Relaxed structures: P63/mmc Ti(0001) on Fm-3m Al(111)

12 cells of Ti(0001) on 13 of Al(111), with [1-100] along [3-41]; the film is strained by −0.1% and −0.1% in the plane and +0.1% along its normal. The learned potential PET-MAD placed the film on the substrate, for up to three pairs of terminations. DFT then relaxed up to 6 Å on each side of the interface, with the rest of the substrate held and the rest of the film rigid, and the same atoms of each slab alone.

The strained slab of P63/mmc Ti(0001) alone (Ti60), relaxed in r2SCAN+rVV10:
60
Lattice="-2.8127 9.7434 0 -7.0317 -7.3076 0 0 0 22.4" pbc="T T F"
Ti -7.263 -5.283 6.691
Ti -4.453 -4.473 6.689
Ti -6.563 -2.438 6.691
Ti -3.749 -1.627 6.689
Ti -0.937 -0.816 6.687
Ti -8.673 -0.411 6.689
Ti -5.858 0.403 6.689
Ti -3.046 1.21 6.689
Ti -7.966 2.432 6.69
Ti -5.156 3.243 6.688
Ti -2.341 4.055 6.688
Ti -4.451 6.085 6.692
Ti -5.624 -5.688 8.843
Ti -7.733 -3.659 8.842
Ti -4.92 -2.847 8.841
Ti -2.107 -2.033 8.842
Ti -7.03 -0.814 8.842
Ti -4.218 -0.005 8.843
Ti -1.404 0.807 8.842
Ti -9.14 1.213 8.841
Ti -6.326 2.026 8.843
Ti -3.514 2.838 8.84
Ti -5.624 4.867 8.842
Ti -2.809 5.678 8.843
Ti -7.263 -5.281 11.202
Ti -4.45 -4.469 11.202
Ti -6.56 -2.439 11.202
Ti -3.747 -1.627 11.202
Ti -0.935 -0.815 11.202
Ti -8.67 -0.409 11.202
Ti -5.857 0.402 11.202
Ti -3.044 1.215 11.202
Ti -7.966 2.432 11.202
Ti -5.154 3.244 11.202
Ti -2.341 4.056 11.202
Ti -4.45 6.086 11.202
Ti -5.619 -5.687 13.561
Ti -7.729 -3.657 13.561
Ti -4.916 -2.845 13.561
Ti -2.103 -2.033 13.561
Ti -7.026 -0.815 13.561
Ti -4.213 -0.004 13.561
Ti -1.4 0.808 13.561
Ti -9.135 1.214 13.561
Ti -6.323 2.026 13.561
Ti -3.51 2.838 13.561
Ti -5.619 4.868 13.561
Ti -2.807 5.68 13.561
Ti -7.259 -5.278 15.734
Ti -4.446 -4.466 15.734
Ti -6.556 -2.436 15.734
Ti -3.743 -1.624 15.734
Ti -0.93 -0.812 15.734
Ti -8.665 -0.406 15.734
Ti -5.853 0.406 15.734
Ti -3.04 1.218 15.734
Ti -7.962 2.436 15.734
Ti -5.15 3.248 15.734
Ti -2.337 4.06 15.734
Ti -4.446 6.09 15.734
